Relaxed structures from a DFT study of interstitial N at the Σ5 (210)[001] symmetric tilt grain boundary in CsCl-type NiAl

They can include metastable forms and reference structures, such as a clean host or a free molecule. Learned potentials proposed many of the starting structures, and made any amorphous part.

A periodic cell (Al88NNi88), relaxed in r2SCAN with the first 24 atoms held:
177
Lattice="5.7275 6.4036 0 -5.7275 6.4036 0 0 0 28.8485" pbc="T T T"
Al -2.148 4.396 0.746
Al 0.716 4.396 0.746
Al 3.58 4.396 0.746
Al 0.716 10.8 0.746
Ni -3.58 6.177 1.605
Ni -0.716 6.177 1.605
Ni 2.148 6.177 1.605
Ni 5.012 6.177 1.605
Al 0.716 1.721 1.888
Al -2.148 8.125 1.888
Al 0.716 8.125 1.888
Al 3.58 8.125 1.888
Ni -2.148 4.043 27.233
Ni 0.716 4.044 27.233
Ni 3.58 4.043 27.233
Ni 0.716 10.447 27.233
Al -0.716 2.226 28.099
Al -3.58 8.63 28.099
Al -0.716 8.63 28.099
Al 2.148 8.63 28.099
Ni -5.012 6.721 28.502
Ni -2.148 6.721 28.502
Ni 0.716 6.721 28.502
Ni 3.58 6.721 28.502
Ni -0.715 3.618 2.635
Ni 2.148 3.617 2.633
Ni -0.716 10.021 2.634
Ni 2.148 10.021 2.637
Al -2.147 5.545 3.384
Al 0.716 5.545 3.385
Al 3.58 5.544 3.385
Al 0.716 11.949 3.384
Ni -0.715 1.123 3.917
Ni -3.58 7.528 3.917
Ni -0.717 7.527 3.917
Ni 2.148 7.525 3.92
Al -2.147 2.999 4.572
Al 0.717 3.002 4.572
Al -2.149 9.406 4.572
Al 0.715 9.403 4.572
Ni -3.58 4.897 5.253
Ni -0.718 4.899 5.259
Ni 2.148 4.901 5.258
Ni -0.714 11.303 5.26
Al -5.009 6.845 5.861
Al -2.152 6.845 5.86
Al 0.712 6.842 5.862
Al 3.582 6.843 5.862
Ni -0.714 2.347 6.476
Ni 2.147 8.746 6.477
Ni -3.58 8.757 6.481
Ni -0.72 8.75 6.476
Al -2.151 4.278 7.163
Al 0.712 4.283 7.164
Al 3.582 4.283 7.164
Al 0.717 10.682 7.163
Ni -3.581 6.215 7.789
Ni -0.732 6.223 7.793
Ni 2.146 6.222 7.789
Ni 5.025 6.223 7.793
Al 0.722 1.744 8.425
Al -2.158 8.148 8.425
Al 0.708 8.142 8.414
Al 3.585 8.141 8.414
Ni -0.722 3.676 9.084
Ni 2.145 3.686 9.081
Ni -0.713 10.08 9.084
Ni 2.146 10.065 9.081
Al -2.163 5.587 9.724
Al 0.7 5.59 9.704
Al 3.591 5.59 9.705
Al 0.728 11.991 9.724
Ni -0.705 1.102 10.348
Ni -0.732 7.506 10.347
Ni 2.146 7.51 10.336
Ni -3.582 7.519 10.384
Al -2.152 3.021 10.961
Al 0.71 3.036 10.973
Al -2.147 9.44 10.973
Al 0.715 9.425 10.961
Ni 2.145 4.964 11.601
Ni -3.581 4.906 11.684
Ni -0.743 4.919 11.655
Ni -0.694 11.322 11.656
Al 0.693 6.859 12.246
Al 3.597 6.859 12.247
Al -5.005 6.859 12.299
Al -2.159 6.86 12.298
Ni -0.746 2.368 12.817
Ni -3.583 8.757 12.797
Ni -0.691 8.771 12.817
Ni 2.146 8.786 12.81
Al 0.655 4.285 13.585
Al 3.635 4.284 13.584
Al -2.144 4.182 13.683
Al 0.709 10.585 13.682
Ni 2.143 6.296 14.001
Ni -3.58 6.068 14.099
Ni -0.734 6.13 14.07
Ni 5.026 6.129 14.07
N 2.145 3.52 14.465
Al -0.778 1.971 15.203
Al -0.662 8.375 15.202
Al 2.144 8.427 15.208
Al -3.583 8.259 15.305
Ni 0.771 6.534 16.026
Ni 3.517 6.534 16.025
Ni -5.067 6.589 16.061
Ni -2.098 6.589 16.062
Al 2.144 4.506 16.209
Al -0.723 4.621 16.34
Al -3.582 4.665 16.348
Al -0.716 11.026 16.342
Ni -2.171 2.739 17.112
Ni 0.731 9.143 17.111
Ni 0.644 2.687 17.167
Ni -2.084 9.091 17.167
Al -3.583 7.198 17.845
Al -0.667 7.189 17.842
Al 2.144 7.208 17.839
Al 4.957 7.188 17.841
Ni 0.748 5.188 18.327
Ni 3.541 5.188 18.327
Ni -2.132 5.246 18.369
Ni 0.695 11.65 18.369
Al 2.145 3.322 19.03
Al 2.145 9.784 19.041
Al -0.734 3.361 19.052
Al -0.703 9.765 19.052
Ni 0.686 1.445 19.709
Ni -2.123 7.848 19.709
Ni 0.732 7.873 19.722
Ni 3.558 7.873 19.721
Al -3.582 5.928 20.315
Al -0.696 5.918 20.31
Al 2.146 5.913 20.304
Al 4.987 5.918 20.309
Ni -2.148 4.037 20.946
Ni 0.722 4.011 20.937
Ni 3.57 4.011 20.937
Ni 0.711 10.441 20.945
Al -0.724 2.094 21.618
Al -3.581 8.486 21.608
Al -0.712 8.497 21.619
Al 2.146 8.507 21.624
Ni -5.021 6.562 22.24
Ni -2.142 6.562 22.241
Ni 0.723 6.562 22.244
Ni 3.57 6.562 22.244
Al -0.711 4.648 22.874
Al 2.147 4.643 22.873
Al -3.581 4.652 22.876
Al -0.723 11.051 22.874
Ni -2.147 2.718 23.535
Ni 0.717 2.709 23.526
Ni -2.15 9.112 23.527
Ni 0.713 9.122 23.535
Al -0.719 0.813 24.17
Al -3.58 7.215 24.167
Al -0.714 7.217 24.17
Al 2.147 7.22 24.172
Ni -2.147 5.309 24.804
Ni 0.717 5.31 24.804
Ni 3.577 5.31 24.804
Ni 0.714 11.712 24.804
Al -0.713 3.382 25.402
Al 2.148 3.381 25.401
Al -0.72 9.785 25.403
Al 2.147 9.786 25.404
Ni 0.717 1.496 26.108
Ni -2.15 7.899 26.108
Ni 0.715 7.902 26.11
Ni 3.581 7.902 26.11
Al -3.58 5.961 26.733
Al -0.715 5.962 26.733
Al 2.148 5.962 26.733
Al 5.011 5.962 26.733

A periodic cell (Al88NNi88), relaxed in r2SCAN with the first 24 atoms held:
177
Lattice="5.7275 6.4036 0 -5.7275 6.4036 0 0 0 28.8485" pbc="T T T"
Al -2.148 4.396 0.746
Al 0.716 4.396 0.746
Al 3.58 4.396 0.746
Al 0.716 10.8 0.746
Ni -3.58 6.177 1.605
Ni -0.716 6.177 1.605
Ni 2.148 6.177 1.605
Ni 5.012 6.177 1.605
Al 0.716 1.721 1.888
Al -2.148 8.125 1.888
Al 0.716 8.125 1.888
Al 3.58 8.125 1.888
Ni -2.148 4.043 27.233
Ni 0.716 4.044 27.233
Ni 3.58 4.043 27.233
Ni 0.716 10.447 27.233
Al -0.716 2.226 28.099
Al -3.58 8.63 28.099
Al -0.716 8.63 28.099
Al 2.148 8.63 28.099
Ni -5.012 6.721 28.502
Ni -2.148 6.721 28.502
Ni 0.716 6.721 28.502
Ni 3.58 6.721 28.502
Ni -0.715 3.614 2.635
Ni 2.148 3.614 2.635
Ni -0.716 10.019 2.634
Ni 2.149 10.018 2.634
Al -2.146 5.54 3.385
Al 0.716 5.54 3.386
Al 3.578 5.54 3.385
Al 0.716 11.944 3.385
Ni -0.718 1.115 3.921
Ni -3.578 7.518 3.921
Ni -0.715 7.522 3.919
Ni 2.146 7.522 3.92
Al -2.148 2.994 4.573
Al 0.716 2.991 4.573
Al -2.149 9.397 4.572
Al 0.716 9.4 4.572
Ni -3.577 4.895 5.259
Ni -0.713 4.889 5.26
Ni 2.144 4.889 5.26
Ni -0.72 11.298 5.259
Al -5.013 6.834 5.865
Al -2.144 6.832 5.866
Al 0.715 6.832 5.866
Al 3.574 6.833 5.866
Ni -0.718 2.332 6.478
Ni -3.579 8.735 6.479
Ni -0.716 8.742 6.476
Ni 2.146 8.741 6.476
Al -2.145 4.269 7.163
Al 0.715 4.264 7.168
Al 3.574 4.269 7.164
Al 0.714 10.677 7.157
Ni -3.576 6.209 7.8
Ni -0.712 6.203 7.805
Ni 2.14 6.203 7.806
Ni 5.004 6.209 7.8
Al 0.714 1.723 8.421
Al -2.14 8.127 8.419
Al 0.714 8.127 8.42
Al 3.569 8.128 8.419
Ni 2.145 3.65 9.086
Ni -0.718 3.65 9.086
Ni -0.712 10.071 9.065
Ni 2.139 10.071 9.065
Al -2.144 5.56 9.728
Al 0.714 5.551 9.738
Al 3.571 5.56 9.728
Al 0.713 11.978 9.72
Ni -0.736 1.076 10.342
Ni -3.565 7.479 10.342
Ni -0.706 7.474 10.361
Ni 2.132 7.474 10.36
Al -2.172 3.012 10.944
Al -2.129 9.415 10.944
Al 0.713 2.989 10.975
Al 0.713 9.416 10.95
Ni -3.599 4.911 11.664
Ni -0.719 4.876 11.691
Ni 2.145 4.874 11.693
Ni -0.702 11.315 11.665
Al -2.145 6.829 12.279
Al 0.714 6.83 12.301
Al 3.571 6.829 12.278
Al -5.015 6.875 12.276
Ni -0.781 2.351 12.772
Ni -3.521 8.754 12.773
Ni -0.707 8.765 12.79
Ni 2.133 8.765 12.79
Al -2.183 4.202 13.646
Al 3.611 4.201 13.645
Al 0.712 4.169 13.671
Al 0.714 10.592 13.668
Ni -3.609 6.13 14.069
Ni -0.735 6.11 14.069
Ni 2.163 6.108 14.069
Ni 5.036 6.129 14.07
Al -0.721 2.006 15.163
Al -3.584 8.41 15.165
Al -0.728 8.423 15.156
Al 2.151 8.421 15.157
N 0.712 3.395 15.456
Ni -2.136 6.618 16.022
Ni 3.56 6.619 16.023
Ni 0.711 6.658 16.038
Ni -5.016 6.576 16.051
Al -3.56 4.659 16.307
Al -0.682 4.654 16.301
Al 2.106 4.655 16.302
Al -0.744 11.063 16.308
Ni -2.185 2.764 17.073
Ni -2.12 9.168 17.073
Ni 0.71 9.181 17.067
Ni 0.713 2.651 17.269
Al -3.55 7.206 17.832
Al -0.714 7.245 17.828
Al 2.138 7.245 17.827
Al 4.975 7.207 17.832
Ni -2.122 5.247 18.339
Ni 3.548 5.247 18.34
Ni 0.713 11.644 18.344
Ni 0.712 5.279 18.364
Al -0.737 3.387 19.043
Al 2.163 3.387 19.044
Al -0.719 9.792 19.021
Al 2.144 9.792 19.022
Ni 0.713 1.494 19.67
Ni -2.133 7.885 19.713
Ni 0.713 7.888 19.706
Ni 3.559 7.885 19.712
Al -3.582 5.947 20.299
Al -0.719 5.945 20.314
Al 2.146 5.945 20.314
Al 5.009 5.947 20.3
Ni -2.156 4.045 20.935
Ni 0.714 4.049 20.942
Ni 3.584 4.045 20.934
Ni 0.714 10.445 20.921
Al -0.716 2.11 21.603
Al -3.584 8.513 21.603
Al -0.715 8.514 21.616
Al 2.143 8.514 21.615
Ni -5.014 6.583 22.235
Ni -2.154 6.577 22.244
Ni 0.715 6.573 22.249
Ni 3.582 6.577 22.243
Al -3.586 4.662 22.868
Al -0.721 4.66 22.872
Al 2.15 4.66 22.872
Al -0.713 11.066 22.868
Ni -2.149 2.725 23.525
Ni 0.715 2.727 23.523
Ni -2.149 9.129 23.525
Ni 0.715 9.128 23.528
Al -0.715 0.824 24.166
Al -3.582 7.228 24.166
Al -0.718 7.226 24.17
Al 2.148 7.226 24.17
Ni -2.151 5.317 24.802
Ni 0.715 5.315 24.803
Ni 3.582 5.317 24.801
Ni 0.715 11.719 24.806
Al -0.717 3.388 25.4
Al 2.148 3.388 25.4
Al -0.717 9.791 25.401
Al 2.148 9.791 25.401
Ni 0.716 1.501 26.106
Ni -2.149 7.906 26.108
Ni 0.716 7.905 26.108
Ni 3.581 7.905 26.108
Al -3.58 5.965 26.732
Al -0.717 5.965 26.732
Al 2.148 5.965 26.731
Al 5.012 5.964 26.733

A periodic cell (Al88NNi88), relaxed in r2SCAN with the first 24 atoms held:
177
Lattice="5.7275 6.4036 0 -5.7275 6.4036 0 0 0 28.8485" pbc="T T T"
Al -2.148 4.396 0.746
Al 0.716 4.396 0.746
Al 3.58 4.396 0.746
Al 0.716 10.8 0.746
Ni -3.58 6.177 1.605
Ni -0.716 6.177 1.605
Ni 2.148 6.177 1.605
Ni 5.012 6.177 1.605
Al 0.716 1.721 1.888
Al -2.148 8.125 1.888
Al 0.716 8.125 1.888
Al 3.58 8.125 1.888
Ni -2.148 4.043 27.233
Ni 0.716 4.044 27.233
Ni 3.58 4.043 27.233
Ni 0.716 10.447 27.233
Al -0.716 2.226 28.099
Al -3.58 8.63 28.099
Al -0.716 8.63 28.099
Al 2.148 8.63 28.099
Ni -5.012 6.721 28.502
Ni -2.148 6.721 28.502
Ni 0.716 6.721 28.502
Ni 3.58 6.721 28.502
Ni -0.717 3.614 2.634
Ni 2.15 3.614 2.635
Ni -0.715 10.018 2.634
Ni 2.147 10.018 2.634
Al -2.149 5.539 3.384
Al 0.716 5.537 3.384
Al 3.581 5.539 3.384
Al 0.716 11.944 3.384
Ni -0.719 1.117 3.919
Ni -3.577 7.52 3.918
Ni -0.713 7.518 3.919
Ni 2.144 7.517 3.919
Al -2.154 2.99 4.571
Al 0.716 2.991 4.569
Al -2.143 9.395 4.572
Al 0.715 9.394 4.575
Ni -3.583 4.89 5.258
Ni -0.72 4.885 5.254
Ni 2.15 4.886 5.255
Ni -0.713 11.293 5.259
Al -5.013 6.833 5.858
Al -2.148 6.829 5.862
Al 0.715 6.825 5.866
Al 3.578 6.829 5.862
Ni -0.722 2.335 6.47
Ni -3.576 8.738 6.47
Ni -0.713 8.728 6.484
Ni 2.143 8.728 6.484
Al -2.16 4.262 7.159
Al 0.714 4.266 7.156
Al 3.589 4.263 7.16
Al 0.714 10.661 7.166
Ni -3.588 6.204 7.79
Ni -0.725 6.193 7.798
Ni 2.153 6.193 7.798
Ni 5.016 6.204 7.791
Al 0.713 1.731 8.401
Al -2.151 8.118 8.422
Al 0.714 8.108 8.428
Al 3.578 8.118 8.422
Ni -0.73 3.666 9.058
Ni 2.156 3.666 9.059
Ni -0.714 10.037 9.091
Ni 2.141 10.039 9.09
Al -2.165 5.559 9.72
Al 0.713 5.565 9.729
Al 3.591 5.559 9.72
Al 0.713 11.948 9.711
Ni -0.689 1.086 10.331
Ni -3.614 7.489 10.331
Ni -0.727 7.46 10.368
Ni 2.153 7.46 10.367
Al 0.712 3.046 10.92
Al -2.128 2.992 10.961
Al -2.175 9.396 10.961
Al 0.713 9.366 10.982
Ni -3.596 4.849 11.654
Ni -0.736 4.925 11.675
Ni 2.161 4.923 11.676
Ni -0.708 11.252 11.654
Al -5.016 6.768 12.244
Al -2.217 6.834 12.253
Al 3.641 6.834 12.253
Al 0.712 6.861 12.34
Ni -0.676 2.34 12.794
Ni -3.628 8.742 12.795
Ni -0.773 8.726 12.813
Ni 2.196 8.727 12.812
Al -2.189 4.182 13.637
Al 3.613 4.182 13.636
Al 0.711 4.503 13.652
Al 0.712 10.515 13.656
Ni -3.635 6.047 14.074
Ni 5.06 6.046 14.075
Ni -0.89 6.155 14.076
Ni 2.311 6.155 14.074
N 0.711 2.742 14.16
Al -0.661 1.944 15.219
Al -3.643 8.349 15.219
Al -0.761 8.39 15.181
Al 2.184 8.391 15.181
Ni 0.712 6.57 15.956
Ni -5.015 6.527 16.096
Ni -2.241 6.606 16.061
Ni 3.664 6.606 16.06
Al -3.584 4.614 16.334
Al -0.719 11.019 16.336
Al -0.753 4.695 16.355
Al 2.176 4.694 16.355
Ni -2.091 2.765 17.054
Ni 0.711 9.127 17.055
Ni -2.213 9.169 17.055
Ni 0.712 2.782 17.202
Al -0.727 7.229 17.79
Al 2.151 7.229 17.79
Al -0.697 0.838 17.87
Al -3.606 7.242 17.87
Ni -2.172 5.267 18.372
Ni 0.713 5.269 18.355
Ni 3.597 5.268 18.372
Ni 0.712 11.638 18.377
Al -0.735 3.399 19.05
Al -0.722 9.77 19.003
Al 2.147 9.77 19.003
Al 2.16 3.399 19.05
Ni 0.713 1.51 19.744
Ni -2.143 7.884 19.705
Ni 0.712 7.874 19.672
Ni 3.568 7.885 19.704
Al -0.722 5.948 20.307
Al 2.148 5.948 20.307
Al -3.588 5.951 20.321
Al 5.015 5.951 20.321
Ni -2.168 4.047 20.931
Ni 0.714 4.048 20.939
Ni 3.595 4.047 20.931
Ni 0.714 10.443 20.916
Al -0.729 2.119 21.619
Al -3.57 8.523 21.619
Al -0.709 8.511 21.602
Al 2.137 8.511 21.602
Ni -5.013 6.594 22.249
Ni 0.714 6.569 22.238
Ni -2.147 6.579 22.251
Ni 3.576 6.579 22.251
Al -3.587 4.664 22.868
Al -0.722 4.661 22.871
Al 2.151 4.661 22.871
Al -0.712 11.067 22.868
Ni -2.159 2.727 23.524
Ni 0.715 2.73 23.528
Ni -2.139 9.131 23.524
Ni 0.715 9.129 23.522
Al -0.719 0.829 24.172
Al -3.578 7.233 24.172
Al -0.713 7.227 24.169
Al 2.143 7.226 24.169
Ni -2.151 5.318 24.803
Ni 0.715 5.313 24.802
Ni 3.582 5.318 24.803
Ni 0.716 11.726 24.801
Al -0.719 3.388 25.4
Al 2.15 3.388 25.4
Al -0.714 9.793 25.4
Al 2.145 9.793 25.4
Ni 0.716 1.503 26.109
Ni -2.145 7.907 26.109
Ni 0.716 7.906 26.111
Ni 3.576 7.906 26.108
Al -3.58 5.966 26.733
Al -0.716 5.964 26.731
Al 2.147 5.964 26.731
Al 5.012 5.966 26.733

A periodic cell (Al88NNi88), relaxed in r2SCAN with the first 24 atoms held:
177
Lattice="5.7275 6.4036 0 -5.7275 6.4036 0 0 0 28.8485" pbc="T T T"
Al -2.148 4.396 0.746
Al 0.716 4.396 0.746
Al 3.58 4.396 0.746
Al 0.716 10.8 0.746
Ni -3.58 6.177 1.605
Ni -0.716 6.177 1.605
Ni 2.148 6.177 1.605
Ni 5.012 6.177 1.605
Al 0.716 1.721 1.888
Al -2.148 8.125 1.888
Al 0.716 8.125 1.888
Al 3.58 8.125 1.888
Ni -2.148 4.043 27.233
Ni 0.716 4.044 27.233
Ni 3.58 4.043 27.233
Ni 0.716 10.447 27.233
Al -0.716 2.226 28.099
Al -3.58 8.63 28.099
Al -0.716 8.63 28.099
Al 2.148 8.63 28.099
Ni -5.012 6.721 28.502
Ni -2.148 6.721 28.502
Ni 0.716 6.721 28.502
Ni 3.58 6.721 28.502
Ni -0.715 3.612 2.634
Ni 2.148 3.612 2.634
Ni -0.716 10.017 2.635
Ni 2.148 10.017 2.635
Al -2.146 5.535 3.383
Al 0.716 5.535 3.384
Al 3.579 5.535 3.383
Al 0.716 11.939 3.383
Ni -0.717 1.111 3.918
Ni -3.58 7.514 3.919
Ni -0.716 7.514 3.918
Ni 2.148 7.514 3.918
Al -2.147 2.985 4.57
Al 0.715 2.985 4.571
Al -2.149 9.388 4.571
Al 0.716 9.388 4.569
Ni -3.58 4.88 5.252
Ni -0.717 4.881 5.257
Ni 2.148 4.881 5.257
Ni -0.716 11.284 5.253
Al -5.012 6.82 5.86
Al -2.149 6.82 5.861
Al 0.716 6.82 5.861
Al 3.579 6.821 5.861
Ni -0.716 2.32 6.478
Ni -3.581 8.723 6.477
Ni -0.715 8.724 6.472
Ni 2.146 8.725 6.472
Al -2.15 4.251 7.157
Al 0.715 4.251 7.158
Al 3.58 4.251 7.157
Al 0.715 10.654 7.156
Ni -3.583 6.184 7.792
Ni -0.719 6.186 7.793
Ni 2.149 6.186 7.793
Ni 5.011 6.185 7.791
Al 0.714 1.699 8.417
Al -2.151 8.104 8.414
Al 0.715 8.103 8.414
Al 3.58 8.105 8.414
Ni -0.72 3.631 9.067
Ni 2.147 3.631 9.066
Ni -0.717 10.037 9.067
Ni 2.145 10.037 9.067
Al -2.155 5.539 9.717
Al 0.714 5.536 9.714
Al 3.583 5.539 9.717
Al 0.714 11.947 9.716
Ni -0.727 7.454 10.341
Ni 2.154 7.454 10.34
Ni -0.717 1.056 10.36
Ni -3.583 7.46 10.359
Al 0.713 2.973 10.942
Al 0.713 9.379 10.943
Al -2.16 2.979 10.952
Al -2.141 9.383 10.952
Ni -3.599 4.87 11.655
Ni -0.728 4.867 11.658
Ni 2.156 4.867 11.659
Ni -0.702 11.275 11.655
Al 0.713 6.798 12.233
Al -5.015 6.813 12.301
Al -2.155 6.805 12.281
Al 3.581 6.806 12.281
Ni -0.737 2.33 12.8
Ni -3.565 8.733 12.8
Ni -0.698 8.714 12.789
Ni 2.123 8.715 12.789
Al 0.713 4.096 13.507
Al -2.182 4.147 13.616
Al 3.608 4.146 13.617
Al 0.713 10.556 13.656
Ni -3.572 6.059 14.078
Ni -0.746 6.11 14.075
Ni 2.171 6.109 14.076
Ni 4.998 6.058 14.078
N 0.713 5.096 15.103
Al -0.713 1.956 15.162
Al -3.591 8.359 15.162
Al -0.763 8.454 15.164
Al 2.186 8.456 15.165
Ni -5.016 6.605 16.041
Ni 0.713 6.768 16.031
Ni -2.148 6.617 16.052
Ni 3.573 6.618 16.053
Al -3.568 4.669 16.308
Al -0.735 11.071 16.307
Al -0.703 4.662 16.39
Al 2.128 4.661 16.391
Ni 0.711 2.7 17.133
Ni -2.097 2.779 17.056
Ni -2.208 9.182 17.054
Ni 0.712 9.165 17.057
Al -0.718 0.824 17.84
Al -3.585 7.226 17.84
Al -0.737 7.275 17.839
Al 2.161 7.276 17.839
Ni 0.711 11.645 18.337
Ni -2.127 5.277 18.358
Ni 0.713 5.304 18.401
Ni 3.553 5.277 18.358
Al -0.705 3.398 19.034
Al 2.13 3.398 19.034
Al -0.733 9.8 19.003
Al 2.157 9.8 19.004
Ni 0.713 1.497 19.719
Ni -2.163 7.907 19.713
Ni 0.712 7.908 19.7
Ni 3.588 7.908 19.714
Al -3.584 5.951 20.305
Al -0.722 5.967 20.322
Al 2.149 5.968 20.323
Al 5.01 5.951 20.305
Ni -2.148 4.055 20.922
Ni 3.575 4.055 20.922
Ni 0.713 10.449 20.912
Ni 0.714 4.055 20.96
Al -0.72 2.123 21.617
Al -3.58 8.526 21.618
Al -0.719 8.526 21.608
Al 2.146 8.526 21.608
Ni -5.014 6.59 22.235
Ni 0.714 6.587 22.249
Ni -2.155 6.585 22.251
Ni 3.583 6.586 22.251
Al -3.585 4.666 22.863
Al -0.724 4.671 22.875
Al 2.153 4.671 22.875
Al -0.714 11.07 22.863
Ni -2.153 2.732 23.527
Ni 0.715 2.739 23.526
Ni -2.145 9.136 23.527
Ni 0.715 9.133 23.525
Al -0.715 0.831 24.169
Al -3.583 7.235 24.17
Al -0.718 7.233 24.172
Al 2.148 7.233 24.172
Ni -2.154 5.322 24.802
Ni 0.716 5.322 24.803
Ni 3.585 5.322 24.803
Ni 0.715 11.725 24.799
Al -0.718 3.394 25.401
Al 2.149 3.393 25.401
Al -0.715 9.795 25.4
Al 2.146 9.795 25.4
Ni 0.716 1.507 26.106
Ni -2.149 7.908 26.11
Ni 0.716 7.907 26.11
Ni 3.58 7.908 26.11
Al -3.581 5.966 26.731
Al -0.717 5.966 26.732
Al 2.149 5.966 26.732
Al 5.013 5.967 26.732

A periodic cell (Al88NNi88), relaxed in r2SCAN with the first 24 atoms held:
177
Lattice="5.7275 6.4036 0 -5.7275 6.4036 0 0 0 28.8485" pbc="T T T"
Al -2.148 4.396 0.746
Al 0.716 4.396 0.746
Al 3.58 4.396 0.746
Al 0.716 10.8 0.746
Ni -3.58 6.177 1.605
Ni -0.716 6.177 1.605
Ni 2.148 6.177 1.605
Ni 5.012 6.177 1.605
Al 0.716 1.721 1.888
Al -2.148 8.125 1.888
Al 0.716 8.125 1.888
Al 3.58 8.125 1.888
Ni -2.148 4.043 27.233
Ni 0.716 4.044 27.233
Ni 3.58 4.043 27.233
Ni 0.716 10.447 27.233
Al -0.716 2.226 28.099
Al -3.58 8.63 28.099
Al -0.716 8.63 28.099
Al 2.148 8.63 28.099
Ni -5.012 6.721 28.502
Ni -2.148 6.721 28.502
Ni 0.716 6.721 28.502
Ni 3.58 6.721 28.502
Ni -0.716 3.613 2.636
Ni 2.149 3.613 2.636
Ni -0.715 10.017 2.635
Ni 2.147 10.017 2.636
Al -2.149 5.537 3.386
Al 0.716 5.536 3.386
Al 3.581 5.537 3.387
Al 0.716 11.941 3.387
Ni -0.718 1.115 3.921
Ni -3.578 7.518 3.921
Ni -0.715 7.515 3.92
Ni 2.146 7.515 3.92
Al -2.152 2.988 4.575
Al 0.715 2.989 4.572
Al -2.144 9.392 4.575
Al 0.715 9.391 4.577
Ni -3.583 4.886 5.264
Ni -0.718 4.884 5.258
Ni 2.148 4.884 5.258
Ni -0.715 11.289 5.265
Al -5.013 6.827 5.863
Al -2.148 6.825 5.866
Al 0.715 6.823 5.869
Al 3.578 6.825 5.866
Ni -0.72 2.328 6.476
Ni -3.579 8.731 6.476
Ni -0.715 8.726 6.487
Ni 2.144 8.725 6.487
Al -2.156 4.257 7.164
Al 0.714 4.261 7.162
Al 3.584 4.257 7.164
Al 0.714 10.655 7.17
Ni -3.585 6.194 7.797
Ni -0.722 6.191 7.804
Ni 2.15 6.191 7.804
Ni 5.012 6.194 7.797
Al 0.713 1.717 8.412
Al -2.153 8.112 8.427
Al 0.714 8.108 8.433
Al 3.579 8.113 8.427
Ni -0.728 3.654 9.068
Ni 2.154 3.653 9.068
Ni -0.719 10.036 9.096
Ni 2.146 10.037 9.096
Al -2.157 5.548 9.729
Al 3.583 5.547 9.729
Al 0.713 5.56 9.732
Al 0.713 11.936 9.711
Ni -0.699 1.063 10.349
Ni -3.605 7.468 10.35
Ni -0.728 7.463 10.368
Ni 2.155 7.464 10.368
Al 0.711 3.016 10.921
Al -2.129 2.986 10.976
Al -2.174 9.389 10.976
Al 0.713 9.367 10.987
Ni -3.593 4.86 11.671
Ni -0.718 4.897 11.675
Ni 2.143 4.896 11.676
Ni -0.711 11.262 11.67
Al -5.016 6.774 12.228
Al -2.188 6.81 12.26
Al 0.712 6.834 12.324
Al 3.611 6.81 12.259
Ni -0.655 2.41 12.832
Ni 2.074 2.41 12.832
Ni -0.77 8.708 12.812
Ni 2.196 8.709 12.812
Al 0.712 10.469 13.638
Al -2.153 4.159 13.666
Al 3.577 4.158 13.665
Al 0.712 4.352 13.681
N 0.709 1.34 13.977
Ni -3.622 5.982 14.091
Ni 5.044 5.983 14.091
Ni -0.818 6.143 14.075
Ni 2.243 6.142 14.074
Al -0.715 2.036 15.217
Al -3.592 8.44 15.216
Al -0.738 8.396 15.182
Al 2.16 8.397 15.182
Ni -2.213 6.631 16.038
Ni 0.712 6.607 15.999
Ni 3.633 6.631 16.04
Ni -5.017 6.581 16.07
Al -3.583 4.645 16.324
Al -0.729 4.689 16.319
Al 2.151 4.688 16.319
Al -0.723 11.049 16.324
Ni -2.146 2.778 17.085
Ni 0.711 2.796 17.09
Ni -2.16 9.181 17.086
Ni 0.71 9.16 17.067
Al -0.714 0.858 17.843
Al -0.724 7.245 17.802
Al 2.146 7.246 17.803
Al -3.59 7.261 17.843
Ni 0.712 5.281 18.348
Ni -2.159 5.275 18.354
Ni 3.583 5.275 18.354
Ni 0.711 11.676 18.352
Al -0.723 3.408 19.021
Al 2.147 3.408 19.022
Al -0.714 9.8 19.011
Al 2.138 9.8 19.011
Ni 0.713 1.516 19.709
Ni -2.145 7.908 19.695
Ni 0.712 7.896 19.684
Ni 3.569 7.909 19.696
Al -3.586 5.966 20.305
Al -0.721 5.963 20.299
Al 2.147 5.963 20.299
Al 5.011 5.966 20.305
Ni -2.159 4.062 20.92
Ni 0.713 4.06 20.924
Ni 3.585 4.061 20.92
Ni 0.713 10.461 20.925
Al -0.723 2.128 21.605
Al -3.578 8.531 21.605
Al -0.714 8.527 21.601
Al 2.141 8.527 21.601
Ni -5.014 6.595 22.242
Ni -2.148 6.592 22.239
Ni 0.714 6.585 22.233
Ni 3.576 6.592 22.239
Al -3.583 4.674 22.864
Al -0.719 4.671 22.863
Al 2.148 4.671 22.863
Al -0.717 11.077 22.864
Ni -2.153 2.736 23.518
Ni 0.715 2.736 23.522
Ni -2.145 9.14 23.518
Ni 0.715 9.139 23.52
Al -0.719 0.834 24.166
Al -3.579 7.237 24.166
Al -0.715 7.235 24.164
Al 2.146 7.235 24.164
Ni -2.148 5.323 24.799
Ni 0.715 5.321 24.799
Ni 3.579 5.323 24.799
Ni 0.715 11.729 24.799
Al -0.717 3.393 25.397
Al 2.148 3.393 25.397
Al -0.716 9.797 25.397
Al 2.147 9.797 25.397
Ni 0.715 1.505 26.107
Ni -2.147 7.91 26.107
Ni 0.716 7.91 26.106
Ni 3.579 7.909 26.107
Al -3.579 5.967 26.73
Al -0.716 5.967 26.729
Al 2.147 5.967 26.73
Al 5.011 5.967 26.73
